Relaxed structures: amorphous SiO2/HfO2 with an oxide layer of 75% Dy and 25% Bi

Each slab has the added oxide between SiO2 below and HfO2 above. Learned potentials melted, quenched and relaxed it. DFT then relaxed only its middle, for up to 12 steps.

A slab (Bi2Dy6Hf24O108Si24), relaxed in r2SCAN:
164
Lattice="10.5 0 0 0 10.5 0 0 0 29" pbc="T T F"
O 5.676 0.878 5.098
O 5.989 3.707 5.23
O 4.788 8.552 5.313
O 7.83 5.786 5.505
O 5.156 6.067 5.86
Si 5.198 10.013 5.917
Si 5.959 2.256 5.98
Si 6.423 5.077 6.006
O -0.001 6.681 5.952
O 2.629 6.923 5.992
Si 4.192 7.309 6.22
O 2.158 2.069 6.374
O 1.403 4.589 6.369
Si 8.938 6.659 6.36
O 8.448 8.192 6.353
O 8.978 0.225 6.588
O 7.445 2.252 6.603
O 3.774 10.405 6.586
Si 1.363 6.176 6.692
O 10.113 2.678 6.896
O 6.44 9.789 6.938
O 4.737 2.256 7.08
Si 1.163 3.161 7.056
Si 8.029 9.513 7.146
Si 3.377 1.341 7.17
Si 8.837 1.728 7.2
O 6.666 4.734 7.6
O 4.245 7.67 7.817
O 8.926 6.031 7.87
O 1.363 6.406 8.32
O 6.693 7.176 8.441
O 1.645 3.34 8.611
Si 7.486 5.762 8.554
O 2.813 1.052 8.667
O 8.643 1.626 8.808
O 8.263 9.516 8.756
Si 5.213 7.354 9.058
O 3.759 3.582 9.691
Si 8.877 0.217 9.772
O 4.782 5.976 9.816
Si 1.457 6.84 9.837
O 10.41 10.006 9.789
Si 2.998 2.135 9.912
Dy 10.435 3.09 9.957
O 7.664 5.171 10.064
O 2.036 8.38 10.118
O 5.086 8.519 10.192
Si 3.723 4.955 10.507
O 10.477 7.267 10.479
O 2.278 5.709 10.601
O 4.227 1.409 10.747
Si 0.544 8.829 10.675
O 7.684 0.024 10.821
O 1.701 2.15 10.938
O 9.586 1.437 11.08
O 10.037 4.774 11.104
Si 8.521 5.163 11.494
Si 4.953 8.716 11.78
O 3.985 4.598 12.04
Si 4.556 1.107 12.269
O 0.383 9.106 12.256
Si 7.212 10.42 12.31
O 8.269 6.511 12.368
O 6.471 8.944 12.398
O 4.063 9.99 12.362
Bi 0.456 0.974 12.579
O 6.125 1.055 12.637
O 8.117 3.961 12.576
O 4.387 7.473 12.651
O 8.429 0.013 13.347
O 3.962 2.252 13.25
Si 4.146 3.901 13.472
Dy 10.128 7.261 13.511
O 10.366 2.769 13.777
Si 8.994 3.724 13.935
Dy 6.533 6.869 13.924
O 5.485 4.581 14.079
Hf 3.433 8.344 14.326
O 9.814 5.099 14.422
O 3.026 4.201 14.635
O 8.539 8.257 14.616
O 1.459 7.665 14.664
O 5.382 8.497 14.948
Si 8.607 9.874 14.869
O 3.171 10.211 14.893
O 8.107 3.028 15.086
O 10.154 10.377 15.168
Dy 1.048 3.867 15.396
O 7.543 0.047 15.862
O 6.385 6.307 15.952
O 3.569 7.129 15.958
O 5.22 2.075 16.103
Dy 4.984 4.54 16.257
O 1.821 1.919 16.441
Hf 3.807 0.719 16.458
Hf 7.261 1.996 16.567
Hf 0.393 0.377 16.942
Hf 5.357 7.793 16.89
Dy 1.741 7.725 16.971
O 2.216 9.877 17.327
O 9.28 1.575 17.362
O 6.719 3.757 17.465
O 0.39 4.087 17.527
O 4.967 9.92 17.5
O 10.329 8.986 17.589
O 3.086 4.394 17.681
O 5.028 6.034 18.05
O 6.91 8.182 18.133
Hf 2.05 2.77 18.407
O 3.439 7.799 18.544
O 7.239 1.224 18.637
O 3.407 1.316 18.557
O 0.603 1.379 18.936
O 1.194 6.577 18.856
Bi 6.75 5.193 19.04
Hf 6.652 9.838 19.047
Hf 10.361 5.024 19.203
Hf 3.37 5.712 19.242
O 9.126 6.571 19.193
Hf 3.206 9.786 19.196
Hf 9.131 1.575 19.393
Hf 10.135 8.263 19.391
O 8.872 3.563 19.75
O 8.65 9.664 19.835
O 1.637 4.132 19.912
O 4.885 4.448 19.945
O 1.421 9.188 19.942
O 5.002 9.43 20.016
O 3.256 0.22 21.555
O 6.756 0.224 21.555
O 10.248 0.225 21.556
O 3.257 5.47 21.554
O 6.754 5.473 21.554
O 10.248 5.474 21.555
O 3.26 2.944 21.746
O 3.261 8.195 21.747
O 6.761 2.947 21.752
O 10.26 2.949 21.752
O 6.761 8.198 21.752
O 10.259 8.199 21.752
Hf 1.51 4.061 22.038
Hf 5.01 4.062 22.038
Hf 8.509 4.064 22.041
Hf 1.511 9.311 22.039
Hf 5.011 9.312 22.04
Hf 8.509 9.314 22.043
Hf 3.26 1.475 23.138
Hf 6.76 1.476 23.141
Hf 10.259 1.478 23.141
Hf 3.261 6.724 23.137
Hf 6.761 6.725 23.14
Hf 10.259 6.728 23.14
O 1.507 0.182 23.508
O 5.011 0.182 23.511
O 8.505 0.185 23.516
O 1.507 5.432 23.506
O 5.01 5.431 23.51
O 8.505 5.434 23.513
O 1.513 2.623 23.565
O 5.008 2.623 23.566
O 8.511 2.626 23.567
O 1.513 7.872 23.564
O 5.01 7.873 23.566
O 8.512 7.876 23.567

A slab (Bi2Dy6Hf24O108Si24), relaxed in r2SCAN:
164
Lattice="10.5 0 0 0 10.5 0 0 0 29" pbc="T T F"
O 1.223 1.496 5.329
O 0.797 4.043 5.322
O 8.543 4.627 5.298
O 10.306 6.548 5.32
O 3.434 2.932 5.613
O 5.775 4.204 5.559
O 0.224 9.252 5.657
Si 10.056 5 5.802
Si 1.808 2.898 5.938
Si 1.114 0.074 6.11
Si 7.151 4.893 6.122
O 2.092 7.518 6.15
O 6.842 6.506 6.154
Si 0.482 7.724 6.202
O 2.669 10.062 6.163
Si 4.738 3.371 6.516
O 4.549 8.046 6.46
Si 3.081 8.616 6.798
Si 5.918 7.465 7.091
O 5.706 2.26 7.286
O 10.038 4.964 7.433
O 0.391 0.531 7.478
O 1.788 3.089 7.575
O 7.397 4.171 7.568
O 6.677 8.809 7.573
O 8.363 1.619 7.663
O 4.088 4.281 7.712
O 0.072 7.45 7.777
Si 7.131 2.637 8.053
Si 9.507 0.617 8.286
Si 2.647 4.184 8.448
O 1.87 5.605 8.437
O 5.611 6.534 8.383
O 2.691 8.867 8.363
O 8.942 9.605 8.39
Si 0.286 5.98 8.458
Si 7.537 9.067 8.918
O 9.881 1.156 9.742
O 7.076 2.709 9.651
O 7.536 7.631 9.722
Si 2.811 9.491 9.845
O 2.936 3.609 9.903
Si 6.156 6.716 9.926
O 10.304 5.839 9.984
O 6.905 10.12 9.968
O 4.367 9.751 10.104
O 2.1 0.445 10.214
O 6.503 5.236 10.529
O 2.15 8.457 10.917
O 9.964 3.44 10.985
O 5.184 7.303 11.047
Si 5.614 10.244 10.974
Si 9.703 1.869 11.149
O 5.52 1.354 11.192
Si 6.853 2.231 11.151
Si 0.019 4.929 11.332
Si 2.891 3.873 11.485
Si 1.919 1.011 11.732
O 8.219 1.543 11.719
O 1.597 4.802 11.757
O 4.26 4.559 12.009
Si 5.881 4.846 11.979
O 0.337 1.232 12.135
O 2.705 2.369 12.104
O 6.608 3.389 12.275
O 9.697 5.576 12.519
Si 1.931 8.723 12.513
O 5.753 9.673 12.456
O 2.421 10.318 12.733
Bi 8.97 7.555 12.764
O 0.422 8.53 13.009
O 6.347 5.729 13.222
Dy 5.048 7.682 13.24
O 2.803 7.778 13.462
O 7.112 8.148 14.085
O 5.404 1.45 14.532
Dy 6.753 10.229 14.495
O 8.368 1.19 14.676
Dy 6.934 2.973 14.657
O 9.394 7.1 14.741
O 2.391 5.255 15.088
Dy 1.149 7.291 15.116
Bi 3.487 0.775 15.151
O 1.554 2.372 15.231
Dy 10.436 0.918 15.273
Dy 7.237 6.337 15.333
O 4.806 6.717 15.302
O 4.9 9.397 15.396
O 5.06 4.181 15.458
O 8.338 4.385 15.451
O 1.291 9.531 15.532
Si 3.933 5.394 15.59
Hf 1.59 3.604 16.761
O 10.188 2.533 16.93
O 3.608 2.469 17.008
O 2.627 7.521 16.981
O 6.878 2.642 17.065
O 7.039 7.849 17.111
O 6.976 10.341 17.12
O 0.048 5.062 17.195
O 3.557 5.091 17.227
O 10.334 7.882 17.234
O 6.851 5.213 17.347
O 10.208 10.464 17.331
Hf 8.71 3.949 17.396
Hf 5.24 9.148 17.365
O 3.381 10.29 17.359
Hf 5.218 3.812 17.612
Hf 1.535 9.157 17.59
Hf 8.655 9.029 17.735
O 1.627 2.48 18.56
Hf 3.379 1.316 18.744
Hf 6.91 1.271 18.707
Hf 3.158 6.564 18.706
O 4.993 7.62 18.662
Hf 10.358 1.409 18.772
Hf 10.453 6.435 18.781
Hf 6.808 6.541 18.817
O 8.614 2.447 18.937
O 5.166 2.379 19.044
O 8.693 5.166 19.138
O 8.605 7.668 19.135
O 5.232 10.364 19.11
O 1.589 0.033 19.217
O 5.158 5.137 19.247
O 1.654 5.23 19.228
O 1.556 7.79 19.185
O 8.56 10.399 19.24
O 3.376 1.073 20.869
O 6.881 1.073 20.869
O 10.369 1.077 20.874
O 3.385 6.328 20.874
O 6.88 6.326 20.878
O 10.379 6.329 20.883
O 3.38 3.8 21.059
O 6.879 3.798 21.069
O 10.377 3.803 21.072
O 3.375 9.048 21.068
O 6.879 9.045 21.07
O 10.374 9.048 21.075
Hf 1.63 4.918 21.358
Hf 5.13 4.917 21.357
Hf 8.627 4.918 21.364
Hf 1.625 10.165 21.357
Hf 5.128 10.162 21.351
Hf 8.625 10.165 21.358
Hf 3.378 2.33 22.45
Hf 6.876 2.325 22.455
Hf 10.375 2.33 22.458
Hf 3.378 7.579 22.461
Hf 6.877 7.578 22.464
Hf 10.377 7.581 22.468
O 1.625 1.038 22.825
O 5.128 1.034 22.82
O 8.623 1.035 22.831
O 1.636 6.287 22.833
O 5.128 6.284 22.834
O 8.626 6.286 22.84
O 1.63 3.478 22.88
O 5.124 3.476 22.881
O 8.625 3.477 22.888
O 1.627 8.73 22.888
O 5.127 8.727 22.884
O 8.625 8.729 22.892

A slab (Bi2Dy6Hf24O108Si24), relaxed in r2SCAN:
164
Lattice="10.5 0 0 0 10.5 0 0 0 29" pbc="T T F"
O 5.078 5.465 5.222
O 4.267 8.167 5.169
O 4.216 2.88 5.297
O 3.462 0.288 5.412
O 9.48 2.924 5.609
O 1.594 2.156 5.691
O 6.843 3.628 5.661
Si 5.203 6.975 5.848
O 1.657 8.867 5.808
Si 5.261 3.991 5.922
Si 3.259 9.254 5.919
O 10.28 0.239 6.044
Si 3.172 1.799 5.968
O 6.788 7.422 5.95
O 8.656 5.58 6.131
Si 0.085 1.847 6.24
Si 8.335 3.964 6.236
O 9.494 8.159 6.18
Si 0.212 9.227 6.531
Si 8.275 7.118 6.612
O 4.516 6.729 7.287
O 4.916 3.97 7.534
O 3.715 9.208 7.489
O 3.427 1.845 7.579
O 0.013 2.103 7.841
O 8.313 3.641 7.816
O 0.502 9.185 8.149
O 8.092 7.309 8.232
Si 3.869 7.798 8.287
Si 4.4 2.756 8.508
Si 9.313 2.744 8.71
O 2.362 7.375 8.715
O 5.733 1.923 8.902
O 8.315 1.61 9.307
Si 1.088 8.218 9.313
Si 8.682 7.236 9.7
O 4.716 7.836 9.66
O 3.586 3.266 9.769
O 10.305 7.295 9.771
Si 6.901 1.911 10.032
O 10.15 3.248 10.022
O 8.25 5.771 10.18
O 8.073 8.506 10.579
O 1.548 9.042 10.603
O 6.946 3.433 10.695
O 6.736 0.535 10.947
O 0.611 0.862 11.096
O 2.798 5.345 11.097
O 5.859 5.95 11.141
Si 3.153 3.767 11.233
Si 7.233 4.995 11.194
Si 5.045 7.344 11.164
Si 0.328 2.442 11.275
Si 7.154 9.548 11.512
O 1.761 3.081 11.678
O 5.772 8.682 11.811
Si 1.24 10.048 11.867
O 4.372 3.426 12.244
O 3.788 7.333 12.245
O 9.778 2.619 12.509
Si 2.551 6.192 12.474
O 7.964 5.131 12.586
O 1.158 6.95 12.648
O 2.581 10.226 12.727
Bi 9.637 7.602 12.867
O 0.091 9.482 12.9
O 7.857 9.694 12.933
O 6.572 2.728 13.656
Si 5.162 3.535 13.673
O 2.868 5.271 13.717
Dy 4.099 9.147 13.783
Si 10.161 2.779 14.08
O 5.619 5 14.201
O 1.062 2.007 14.334
O 5.267 0.283 14.45
Dy 7.401 0.782 14.433
O 10.375 4.31 14.549
Dy 7.85 4.466 14.598
O 4.18 2.92 14.839
O 8.308 7.022 14.776
O 5.685 7.851 14.924
O 8.941 2.247 15.002
Dy 2.078 3.974 15.209
Si 7.207 7.958 15.524
Bi 1.189 0.346 15.714
O 3.095 9.831 15.772
O 7.746 9.446 15.933
Hf 4.56 1.26 15.995
Dy 5.062 5.987 16.092
O 6.488 1.735 16.425
O 2.554 1.943 16.398
O 2.949 5.521 16.4
O 6.919 4.827 16.605
O 6.934 7.371 17.08
O 9.255 0.378 17.86
O 1.403 0.419 18.017
O 4.204 0.56 18.005
Hf 7.837 1.972 18
O 1.304 3.841 17.982
O 8.938 3.836 18.009
O 4.117 7.199 18.042
Hf 7.909 5.679 18.138
O 1.42 7.28 18.066
O 9.189 7.323 18.113
Hf 7.956 9.093 18.128
O 3.932 3.782 18.174
Dy 2.696 9.058 18.166
Hf 2.477 5.587 18.331
O 6.896 0.263 18.512
Hf 2.487 2.186 18.453
O 6.31 2.44 19.268
O 6.209 5.569 19.26
O 6.401 8.673 19.372
Hf 10.416 0.337 19.567
Hf 10.291 3.834 19.56
Hf 0.037 7.376 19.625
Hf 5.309 0.345 19.66
Hf 5.113 7.296 19.74
O 1.025 9.128 19.747
O 0.955 2.122 19.816
Hf 5.089 3.871 19.751
O 0.906 5.535 19.804
O 8.941 2.036 19.95
O 8.893 5.511 20.008
O 3.953 9.149 20.009
O 9.011 9.164 19.958
O 3.854 2.035 20.077
O 3.723 5.588 20.07
O 1.941 0.334 21.637
O 7.191 0.331 21.638
O 1.941 3.832 21.639
O 7.189 3.833 21.639
O 1.941 7.333 21.636
O 7.191 7.329 21.637
O 4.469 0.334 21.838
O 9.721 0.33 21.837
O 4.469 3.836 21.837
O 9.719 3.828 21.838
O 4.47 7.334 21.835
O 9.72 7.331 21.835
Hf 3.358 2.084 22.122
Hf 8.608 2.079 22.123
Hf 3.358 5.585 22.122
Hf 8.608 5.58 22.122
Hf 3.358 9.082 22.122
Hf 8.609 9.082 22.122
Hf 0.697 0.329 23.225
Hf 5.944 0.332 23.224
Hf 0.695 3.828 23.225
Hf 5.943 3.833 23.226
Hf 0.694 7.329 23.223
Hf 5.946 7.332 23.224
O 1.992 2.081 23.595
O 7.239 2.081 23.594
O 10.051 2.078 23.65
O 1.992 5.583 23.596
O 4.801 5.586 23.649
O 7.243 5.584 23.596
O 10.052 5.58 23.647
O 1.992 9.081 23.595
O 4.8 9.082 23.649
O 7.241 9.084 23.594
O 10.051 9.079 23.649
O 4.798 2.085 23.65

A slab (Bi2Dy6Hf24O108Si24), relaxed in r2SCAN:
164
Lattice="10.5 0 0 0 10.5 0 0 0 29" pbc="T T F"
O 6.141 0.869 5.177
O 4.824 8.987 5.298
O 6.362 3.542 5.403
O 5.346 5.989 5.355
O 8.602 1.873 5.463
O 3.577 0.885 5.797
Si 7.016 2.098 5.803
Si 4.957 0.007 5.905
O 0.947 1.643 5.938
O 10.083 3.88 5.926
O 1.465 5.712 6.031
O 9.335 6.486 5.987
Si 5.143 7.518 5.965
Si 9.977 2.309 6.272
Si 5.979 4.816 6.333
O 6.708 7.78 6.445
Si 10.425 5.354 6.483
Si 2.174 0.802 6.617
O 1.809 9.721 6.589
O 3.753 7.246 6.828
Si 7.979 6.825 6.863
O 7.331 5.355 7.052
Si 2.366 6.455 7.182
O 6.782 2.084 7.416
O 5.356 10.391 7.502
O 5.014 4.557 7.614
O 1.222 7.476 7.727
O 9.706 1.882 7.819
Si 1.21 9.049 7.937
O 10.347 5.186 8.098
O 2.41 1.189 8.214
O 8.545 7.534 8.183
O 10.334 9.829 8.212
Si 6.513 0.741 8.273
O 2.702 5.34 8.309
O 7.905 10.429 8.292
Si 9.359 0.531 8.653
Si 4.13 4.897 8.93
O 2.157 9.314 9.21
Bi 7.925 3.893 9.3
Si 2.453 0.348 9.634
O 6.127 1.174 9.747
O 7.288 5.839 9.718
Si 0.005 5.483 9.755
Si 8.202 7.165 9.76
O 4.512 3.607 9.879
O 4.482 6.137 9.924
O 9.328 1.099 10.156
O 9.714 6.815 10.227
O 3.841 0.278 10.395
O 9.726 4.194 10.399
O 1.414 5.677 10.502
O 1.362 0.967 10.613
O 7.558 8.344 10.649
Si 5.224 0.732 11.034
O 7.055 3.357 11.107
Si 5.432 3.475 11.275
Si 10.423 0.859 11.368
Si 4.6 6.204 11.566
O 10.082 9.839 11.796
O 5.94 10.066 11.824
O 4.993 2.06 11.936
O 5.434 7.501 11.937
Si 1.614 6.352 11.995
Si 6.614 8.598 11.975
O 5.144 4.781 12.144
O 1.286 7.923 12.07
O 3.179 6.272 12.297
O 10.369 1.927 12.537
Dy 8.999 3.889 12.708
O 7.845 5.629 12.66
Si 0.243 8.856 12.911
O 0.76 5.395 13.001
O 7.329 8.593 13.402
O 9.806 7.814 13.689
O 8.196 2.427 14.021
O 0.832 9.811 14.084
Hf 8.042 6.746 14.201
Si 0.652 5.127 14.668
Dy 10.493 1.396 14.802
O 1.184 3.585 14.817
O 9.501 5.124 14.822
O 6.346 6.95 15.308
Bi 3.164 2.845 15.638
O 1.369 6.253 15.552
Hf 7.488 2.421 15.835
Dy 7.115 9.183 15.752
O 6.051 0.837 15.924
Dy 0.168 8.441 15.85
O 8.996 10.329 15.946
O 8.744 7.572 16.042
O 1.907 1.239 16.059
O 7.069 4.238 16.448
O 9.35 2.304 16.455
O 3.395 4.423 17.112
Dy 5.513 5.798 17.065
Dy 9.019 5.626 17.261
O 3.887 1.944 17.637
O 0.405 4.528 17.623
O 0.531 9.858 17.567
O 3.662 7.022 17.686
O 0.379 7.196 17.73
Hf 5.546 0.659 17.901
Hf 9.341 0.718 17.928
O 7.366 1.727 17.914
Hf 1.963 5.811 17.891
O 6.632 9.438 17.893
O 7.224 6.603 18.05
O 3.975 9.883 18.08
Hf 2.18 0.555 18.166
O 0.506 1.772 18.287
O 5.57 4.269 18.996
O 8.828 4.347 19.121
O 8.997 9.572 19.122
Hf 3.794 3.27 19.275
Hf 0.175 3.419 19.31
Hf 7.421 8.102 19.286
Hf 3.663 8.255 19.282
Hf 0.256 8.466 19.3
Hf 7.256 3.173 19.371
O 2.114 4.387 19.451
O 1.998 9.553 19.571
O 5.538 1.729 19.743
O 2.023 7.018 19.724
O 2.426 1.764 19.796
O 9.043 1.895 19.795
O 9.165 7.126 19.824
O 5.503 7.515 19.816
O 0.329 3.04 21.431
O 3.822 3.042 21.429
O 7.33 3.039 21.428
O 0.327 8.289 21.426
O 3.822 8.291 21.426
O 7.33 8.29 21.423
O 0.331 0.513 21.62
O 3.83 0.516 21.62
O 7.331 0.514 21.622
O 0.333 5.761 21.622
O 3.83 5.765 21.621
O 7.332 5.763 21.615
Hf 2.08 1.634 21.913
Hf 5.582 1.631 21.912
Hf 9.082 1.631 21.913
Hf 2.08 6.882 21.912
Hf 5.582 6.881 21.907
Hf 9.083 6.88 21.909
Hf 0.331 4.296 23.015
Hf 3.83 4.299 23.012
Hf 7.332 4.297 23.008
Hf 0.33 9.544 23.011
Hf 3.83 9.548 23.01
Hf 7.331 9.544 23.009
O 2.082 0.197 23.44
O 5.58 0.195 23.439
O 9.082 0.194 23.44
O 2.079 3.006 23.385
O 5.58 3.007 23.38
O 9.081 3.004 23.384
O 2.083 5.448 23.442
O 5.584 5.447 23.436
O 9.08 5.446 23.438
O 2.078 8.256 23.381
O 5.581 8.255 23.375
O 9.08 8.252 23.378

A slab (Bi2Dy6Hf24O108Si24), relaxed in r2SCAN:
164
Lattice="10.5 0 0 0 10.5 0 0 0 29" pbc="T T F"
O 1.266 4.502 5.13
O 0.423 7.21 5.238
O 9.204 5.132 5.306
O 2.024 1.841 5.455
O 6.231 4.824 5.494
O 1.295 9.807 5.523
O 7.524 7.031 5.563
O 6.347 9.361 5.644
Si 0.225 5.643 5.694
O 9.134 9.117 5.678
O 3.734 3.728 5.838
Si 7.704 5.474 5.901
Si 2.143 3.384 5.958
Si 0.193 8.676 5.963
O 3.873 10.435 6.047
Si 7.675 8.526 6.125
Si 2.305 0.413 6.189
Si 4.957 4.532 6.523
Si 5.14 9.681 6.72
O 4.251 5.845 7.161
O 0.579 5.734 7.288
O 7.866 5.01 7.449
O 1.551 3.405 7.5
O 4.654 8.32 7.459
O 0.396 8.59 7.554
O 5.615 3.677 7.74
O 2.048 0.667 7.772
O 7.579 8.41 7.75
O 5.914 10.472 7.921
O 7.849 2.363 8.189
Si 4.088 7.032 8.249
Si 7.139 3.821 8.269
Si 1.022 4.642 8.412
O 2.556 7.418 8.599
Si 7.001 9.549 8.745
Si 1.189 8.236 8.903
O 8.319 10.461 9.093
Si 2.285 0.448 9.323
Si 8.255 1.535 9.5
O 2.324 4.67 9.487
O 10.381 4.903 9.572
O 4.842 6.794 9.622
O 1.68 9.513 9.734
O 3.82 0.633 9.801
O 9.641 2.312 9.808
O 7.105 4.391 9.814
O 0.236 7.451 9.946
O 1.398 1.471 10.149
O 6.474 8.777 10.066
O 7.241 1.649 10.694
Si 10.289 6.089 10.728
Si 5.592 7.618 10.81
Si 0.241 2.226 10.96
Si 2.578 4.102 11.017
O 3.681 2.896 11.087
O 8.73 6.08 11.134
Si 7.364 5.213 11.17
Si 3.902 1.325 11.292
O 1.101 3.481 11.547
O 6.333 6.385 11.56
O 4.694 8.33 11.917
O 2.743 0.512 12.145
O 3.065 5.166 12.084
O 9.948 1.544 12.208
O 0.442 6.15 12.231
O 5.135 0.856 12.255
O 7.496 4.195 12.448
Bi 0.634 9.653 12.402
Dy 7.326 1.085 12.659
O 7.655 9.537 13
Hf 3.98 9.724 13.137
O 2.334 8.537 13.248
Dy 2.371 6.397 13.624
O 10.079 8.542 13.835
Dy 9.539 6.532 14.024
O 0.745 0.361 14.118
Si 7.453 3.889 14.068
O 8.298 2.484 14.236
Bi 0.08 2.321 14.276
O 5.923 3.56 14.445
Si 7.351 9.099 14.504
O 5.675 9.421 14.621
O 3.546 0.1 14.913
O 8.096 5.06 14.941
O 7.498 7.522 14.912
O 0.831 6.049 15.185
O 3.913 5.965 15.318
O 8.072 10.07 15.586
Dy 10.486 9.515 15.741
Si 4.814 10.236 15.789
Hf 4.866 4.315 15.923
O 10.354 1.475 16.187
O 9.62 7.485 16.349
O 5.562 0.988 16.463
Hf 7.645 6.488 16.78
O 1.928 8.304 16.86
Hf 3.718 7.278 17.027
O 3.752 3.207 17.075
O 4.52 9.31 17.065
O 6.299 4.649 17.201
O 5.763 7.141 17.249
Hf 0.567 6.507 17.338
Dy 7.713 0.936 17.443
O 9.354 5.299 17.539
O 2.471 5.712 17.585
O 9.611 10.143 17.697
O 2.306 0.514 17.819
Hf 0.413 1.308 18.095
Hf 4.237 1.387 18.194
O 9.066 2.272 18.529
O 7.935 7.621 18.518
O 6.173 2.083 18.611
O 0.989 3.085 18.632
O 0.54 7.93 18.91
O 3.664 7.807 18.982
Hf 2.28 9.26 18.991
Hf 9.526 4.111 19.122
Hf 2.578 4.279 19.053
Dy 5.811 8.548 19.112
Hf 5.849 3.947 19.173
Hf 9.28 8.918 19.2
O 7.547 10.159 19.389
O 3.89 2.764 19.512
O 7.639 4.845 19.624
O 0.683 5.323 19.558
O 4.326 5.257 19.605
O 4.158 10.37 19.581
O 0.602 10.465 19.684
O 2.395 3.994 21.253
O 5.899 3.986 21.256
O 9.395 3.989 21.253
O 2.39 9.24 21.253
O 5.896 9.237 21.258
O 9.386 9.24 21.256
O 2.393 6.517 21.439
O 5.892 6.511 21.446
O 9.39 6.514 21.443
O 2.395 1.265 21.454
O 5.896 1.261 21.461
O 9.393 1.265 21.457
Hf 7.644 0.148 21.75
Hf 0.642 0.15 21.742
Hf 4.143 0.15 21.749
Hf 0.642 5.399 21.731
Hf 4.141 5.397 21.737
Hf 7.642 5.395 21.737
Hf 2.395 2.736 22.839
Hf 5.897 2.733 22.843
Hf 9.397 2.736 22.841
Hf 2.391 7.981 22.832
Hf 5.893 7.978 22.837
Hf 9.391 7.979 22.835
O 0.644 4.025 23.204
O 4.142 4.024 23.209
O 7.647 4.023 23.211
O 0.638 9.27 23.207
O 4.138 9.268 23.211
O 7.641 9.267 23.216
O 0.646 1.584 23.27
O 4.144 1.584 23.275
O 7.646 1.582 23.278
O 0.643 6.829 23.259
O 4.14 6.829 23.263
O 7.642 6.827 23.263

A slab (Bi2Dy6Hf24O108Si24), relaxed in r2SCAN:
164
Lattice="10.5 0 0 0 10.5 0 0 0 29" pbc="T T F"
O 4.432 2.27 5.042
O 1.666 3.479 5.159
O 6.175 0.134 5.328
O 9.395 3.806 5.387
O 7.003 2.709 5.46
O 8.606 9.774 5.711
Si 5.783 1.675 5.769
Si 3.135 2.977 5.775
O 7.207 5.324 6.002
O 6.801 7.912 5.984
O 0.163 8.031 6.034
Si 0.353 3.848 6.111
Si 7.929 3.869 6.113
Si 7.053 9.508 6.154
O 0.58 0.2 6.268
O 3.737 4.37 6.34
O 2.503 6.864 6.487
Si 10.016 9.482 6.451
O 0.433 5.36 6.727
O 2.725 1.775 6.781
Si 6.63 6.561 6.889
Si 0.928 6.899 6.94
Si 3.577 5.791 7.086
O 5.041 6.431 7.178
Si 1.262 1.297 7.271
O 0.365 2.667 7.257
O 5.627 1.62 7.404
O 8.175 3.65 7.7
O 6.676 9.743 7.727
O 9.646 9.429 8.019
O 7.392 6.573 8.334
Si 6.426 0.661 8.462
O 2.892 5.455 8.518
O 0.65 7.372 8.496
O 1.536 0.612 8.699
O 7.923 1.244 8.724
Si 7.927 2.837 9.079
Si 10.287 8.545 9.208
O 5.417 0.329 9.604
O 6.455 3.123 9.816
Si 7.973 6.803 9.836
O 0.975 4.407 9.929
O 9.182 3.041 10.049
Si 2.594 4.774 9.977
O 8.991 8.029 9.999
O 3.712 3.512 10.051
Si 1.54 0.21 10.258
O 8.859 5.517 10.277
O 0.709 9.311 10.273
Si 9.985 4.343 10.587
O 3.086 10.435 10.736
Si 5.128 3.2 10.804
O 6.739 7.212 10.85
Si 4.626 0.262 10.955
O 0.904 1.216 11.313
O 2.832 5.587 11.336
O 4.903 1.738 11.632
O 5.286 9.489 11.733
O 5.427 4.312 11.94
Si 6.194 8.138 12.068
O 10.081 4.215 12.191
O 7.439 8.762 12.902
O 5.236 7.282 13.043
O 1.706 9.204 13.025
Dy 0.497 0.532 13.241
Dy 3.701 5.691 13.264
O 0.503 6.646 13.339
Bi 6.862 4.635 13.545
O 8.903 0.283 13.817
Si 1.236 7.933 13.928
Hf 0.264 4.703 13.952
O 7.095 2.684 14.145
Bi 3.888 9.288 14.078
Si 7.765 9.711 14.169
O 0.533 2.501 14.323
O 5.035 4.37 14.522
O 2.733 7.497 14.493
O 2.965 0.783 14.649
O 2.133 4.823 14.722
O 6.516 0.023 14.853
Dy 5.06 2.149 14.961
O 0.312 8.713 15.06
O 9.271 4.327 15.175
Dy 8.815 2.147 15.435
O 8.221 8.665 15.394
Hf 1.707 1.813 15.918
O 10.053 6.516 16.035
Si 9.644 8.057 16.001
O 10.455 0.706 16.08
O 4.771 8.807 16.099
O 3.415 2.876 16.226
O 4.008 6.176 16.547
Hf 2.71 4.68 16.68
O 5.719 1.727 17.026
O 0.965 3.485 17.019
Si 4.052 7.707 17.043
Dy 6.539 10.169 17.115
O 8.379 3.332 17.282
Hf 9.687 4.866 17.267
O 9.542 8.64 17.544
O 2.642 8.278 17.61
O 1.801 0.83 17.709
O 8.403 0.858 17.698
O 8.26 6.146 17.918
Hf 10.289 0.102 17.993
O 1.461 5.646 18.139
O 5.054 7.461 18.332
O 3.734 3.989 18.555
O 4.758 10.325 18.618
Hf 5.086 2.245 18.841
O 7.202 9.098 18.99
Hf 8.423 2.513 19.086
O 6.284 3.881 19.104
O 9.868 4.042 19.209
Hf 8.489 7.507 19.191
O 0.905 9.332 19.18
Hf 2.688 10.317 19.17
Hf 5.095 5.465 19.294
Hf 1.723 7.386 19.261
Dy 1.46 3.677 19.507
O 10.183 1.449 19.624
O 6.738 1.511 19.852
O 3.289 1.632 19.89
O 10.313 6.937 19.894
Hf 5.389 8.821 19.853
O 3.302 6.207 19.961
O 6.663 6.77 19.989
O 3.339 8.685 20.125
O 1.577 5.146 21.514
O 5.076 5.149 21.512
O 8.586 5.148 21.514
O 1.578 10.397 21.513
O 5.08 10.401 21.513
O 8.586 10.396 21.514
O 1.578 2.425 21.71
O 5.074 2.428 21.706
O 8.575 2.425 21.711
O 1.574 7.675 21.713
O 5.074 7.676 21.71
O 8.572 7.674 21.712
Hf 3.325 1.313 21.997
Hf 6.824 1.315 21.998
Hf 10.326 1.312 21.997
Hf 3.323 6.564 21.999
Hf 6.822 6.563 22
Hf 10.323 6.562 22
Hf 1.577 3.898 23.099
Hf 5.075 3.899 23.097
Hf 8.578 3.898 23.098
Hf 1.575 9.149 23.099
Hf 5.075 9.15 23.098
Hf 8.575 9.148 23.099
O 3.327 2.753 23.523
O 6.823 2.754 23.523
O 10.327 2.752 23.521
O 3.325 5.194 23.471
O 6.826 5.193 23.469
O 10.328 5.193 23.474
O 3.326 8.004 23.524
O 6.821 8.002 23.526
O 10.322 8.002 23.523
O 3.325 10.444 23.47
O 6.827 10.444 23.468
O 10.327 10.442 23.471
